Relaxed surfaces of CeSb2 (Cmce)

Miller indices refer to the conventional cell with roughly a = 6.3 Å, b = 6.2 Å, c = 18.2 Å. A slab's termination, or an adsorbate's site, needn't be the most stable one. Unless it was free, the lattice is the bulk crystal's, which may come from another functional.

A (001) slab (8 Ce and 16 Sb atoms, net moment 6.1 μB), relaxed in r2SCAN+rVV10:
24
Lattice="4.3973 0 0 -0.1732 8.7927 0 0 0 31.4362" pbc="T T F"
Sb 2.698 2.748 7.986
Sb 2.611 7.145 7.986
Ce 0.538 0.548 8.692
Ce 0.452 4.944 8.692
Sb 2.721 0.545 11.199
Sb 0.503 2.734 11.209
Sb 2.635 4.941 11.199
Sb 0.416 7.13 11.209
Ce 2.741 2.804 13.732
Ce 2.654 7.2 13.732
Sb 0.564 0.588 14.544
Sb 0.478 4.984 14.544
Sb 3.736 3.82 16.894
Sb 3.649 8.216 16.894
Ce 1.563 1.6 17.706
Ce 1.477 5.996 17.706
Sb 3.819 1.665 20.236
Sb 1.586 3.841 20.229
Sb 3.732 6.061 20.236
Sb 1.5 8.237 20.229
Ce 3.775 3.846 22.744
Ce 3.688 8.242 22.744
Sb 1.618 1.643 23.45
Sb 1.531 6.039 23.45

A (011) slab (32 Ce and 64 Sb atoms, net moment 31.6 μB), relaxed in r2SCAN+rVV10:
96
Lattice="12.5592 0 0 -6.2794 19.1914 0 0 0 26.9251" pbc="T T F"
Ce 3.624 6.434 8.028
Ce 9.904 6.434 8.028
Sb 0.585 7.657 8.177
Sb 6.864 7.657 8.177
Sb 4.968 3.53 8.253
Sb 11.248 3.53 8.253
Sb 2.028 3.526 8.364
Sb 8.308 3.526 8.364
Sb -5.853 18.672 8.49
Sb 0.426 18.672 8.49
Ce 3.476 0.64 8.999
Ce 9.756 0.64 8.999
Sb -3.964 16.654 9.179
Sb 2.316 16.654 9.179
Ce -0.785 15.709 9.453
Ce 5.495 15.709 9.453
Sb -2.075 12.705 9.677
Sb 4.205 12.705 9.677
Sb 2.61 8.901 9.881
Sb 8.889 8.901 9.881
Sb 1.259 12.661 9.873
Sb 7.538 12.661 9.873
Ce -0.484 9.818 10.402
Ce 5.796 9.818 10.402
Ce 0.33 5.481 10.653
Ce 6.609 5.481 10.653
Sb 1.814 2.574 11.136
Sb 8.094 2.574 11.136
Sb 3.463 6.417 11.1
Sb 9.742 6.417 11.1
Sb 4.938 2.59 11.207
Sb 11.217 2.59 11.207
Sb -2.855 17.829 11.56
Sb 3.424 17.829 11.56
Ce -6.028 18.853 11.809
Ce 0.251 18.853 11.809
Ce -3.363 14.529 12.079
Ce 2.917 14.529 12.079
Sb -0.148 15.281 12.425
Sb 6.132 15.281 12.425
Sb 1.308 11.664 12.637
Sb 7.588 11.664 12.637
Sb -1.692 11.737 12.828
Sb 4.588 11.737 12.828
Sb 0.01 8.021 13.112
Sb 6.289 8.021 13.112
Ce 3.099 8.875 13.336
Ce 9.378 8.875 13.336
Ce 3.098 4.391 13.59
Ce 9.378 4.391 13.59
Sb 0.009 5.242 13.813
Sb 6.289 5.242 13.813
Sb 4.591 1.529 14.096
Sb 10.871 1.529 14.096
Sb 1.311 1.6 14.288
Sb 7.59 1.6 14.288
Sb -0.143 17.175 14.501
Sb 6.136 17.175 14.501
Ce -3.359 17.929 14.844
Ce 2.921 17.929 14.844
Ce 0.249 13.603 15.115
Ce 6.529 13.603 15.115
Sb -2.857 14.631 15.365
Sb 3.423 14.631 15.365
Sb -1.341 10.674 15.717
Sb 4.939 10.674 15.717
Sb 3.463 6.849 15.827
Sb 9.742 6.849 15.827
Sb 1.816 10.691 15.79
Sb 8.096 10.691 15.79
Ce 0.331 7.785 16.273
Ce 6.61 7.785 16.273
Ce -0.483 3.447 16.523
Ce 5.797 3.447 16.523
Sb 2.61 4.366 17.047
Sb 8.89 4.366 17.047
Sb 1.261 0.605 17.052
Sb 7.541 0.605 17.052
Sb 4.205 0.561 17.248
Sb 10.485 0.561 17.248
Ce -0.788 16.745 17.471
Ce 5.492 16.745 17.471
Sb -3.966 15.801 17.748
Sb 2.313 15.801 17.748
Ce -2.804 12.626 17.924
Ce 3.476 12.626 17.924
Sb 0.425 13.781 18.434
Sb 6.705 13.781 18.434
Sb 2.028 9.738 18.562
Sb 8.308 9.738 18.562
Sb -1.307 9.737 18.673
Sb 4.972 9.737 18.673
Sb 0.588 5.608 18.751
Sb 6.867 5.608 18.751
Ce 3.629 6.832 18.898
Ce 9.909 6.832 18.898

A (021) slab (32 Ce and 64 Sb atoms, net moment 24.7 μB), relaxed in r2SCAN+rVV10 with the first 40 atoms held:
96
Lattice="12.5592 0 0 3.1399 18.4358 0 0 0 27.7373" pbc="T T F"
Ce 6.281 15.058 11.69
Ce 12.561 15.058 11.69
Ce 3.138 5.815 11.842
Ce 9.418 5.815 11.842
Sb 3.139 15.886 11.858
Sb 9.419 15.886 11.858
Sb 6.28 6.652 11.955
Sb 12.56 6.652 11.955
Sb 4.709 3.069 12.844
Sb 10.989 3.069 12.844
Sb 4.709 12.286 12.849
Sb 10.989 12.286 12.849
Sb 1.57 3.065 12.87
Sb 7.849 3.065 12.87
Sb 7.849 12.282 12.875
Sb 14.129 12.282 12.875
Sb 3.14 8.699 13.763
Sb 9.42 8.699 13.763
Ce 6.278 9.536 13.877
Ce 12.557 9.536 13.877
Sb 3.139 17.901 13.861
Sb 9.419 17.901 13.861
Ce 3.141 0.293 14.029
Ce 9.421 0.293 14.029
Ce 3.141 14.544 14.725
Ce 9.421 14.544 14.725
Ce 6.278 5.301 14.877
Ce 12.557 5.301 14.877
Sb 6.279 15.372 14.894
Sb 12.558 15.372 14.894
Sb 3.14 6.138 14.991
Sb 9.42 6.138 14.991
Sb 1.57 2.555 15.879
Sb 4.71 2.551 15.906
Sb 7.849 2.555 15.879
Sb 10.989 2.551 15.906
Sb 4.71 11.768 15.911
Sb 7.849 11.772 15.884
Sb 10.989 11.768 15.911
Sb 14.129 11.772 15.884
Sb 0.047 0.244 7.82
Sb 6.327 0.244 7.82
Ce 3.185 1.108 8.107
Ce 9.465 1.108 8.107
Ce 3.114 15.639 8.775
Ce 9.394 15.639 8.775
Sb 6.25 16.395 8.826
Sb 12.529 16.395 8.826
Sb 3.17 7.273 8.936
Sb 9.45 7.273 8.936
Ce 6.307 6.466 8.964
Ce 12.587 6.466 8.964
Sb 1.661 3.596 9.856
Sb 4.659 3.601 9.855
Sb 7.94 3.596 9.856
Sb 10.938 3.601 9.855
Sb 4.747 12.769 9.915
Sb 7.809 12.77 9.908
Sb 11.027 12.769 9.915
Sb 14.088 12.77 9.908
Sb 6.27 9.226 10.695
Sb 12.55 9.226 10.695
Ce 3.128 9.946 10.751
Ce 9.407 9.946 10.751
Sb 6.299 18.361 10.891
Sb 12.578 18.361 10.891
Ce 6.299 0.841 10.977
Ce 12.578 0.841 10.977
Sb 6.271 8.102 16.672
Sb 12.551 8.102 16.672
Ce 3.132 9.053 16.913
Ce 9.412 9.053 16.913
Sb 6.296 17.405 16.935
Sb 12.576 17.405 16.935
Ce 3.158 18.129 17.112
Ce 9.437 18.129 17.112
Ce 6.268 14.15 17.759
Ce 12.547 14.15 17.759
Sb 3.121 14.997 17.859
Sb 9.401 14.997 17.859
Ce 3.134 4.9 17.987
Ce 9.413 4.9 17.987
Sb 6.272 5.56 18.043
Sb 12.551 5.56 18.043
Sb 1.661 2.067 18.741
Sb 7.94 2.067 18.741
Sb 4.622 2.073 18.763
Sb 10.901 2.073 18.763
Sb 4.81 11.302 18.811
Sb 7.72 11.293 18.811
Sb 11.09 11.302 18.811
Sb 14 11.293 18.811
Ce 6.29 8.334 19.695
Ce 12.57 8.334 19.695
Sb 3.145 7.61 19.77
Sb 9.424 7.61 19.77
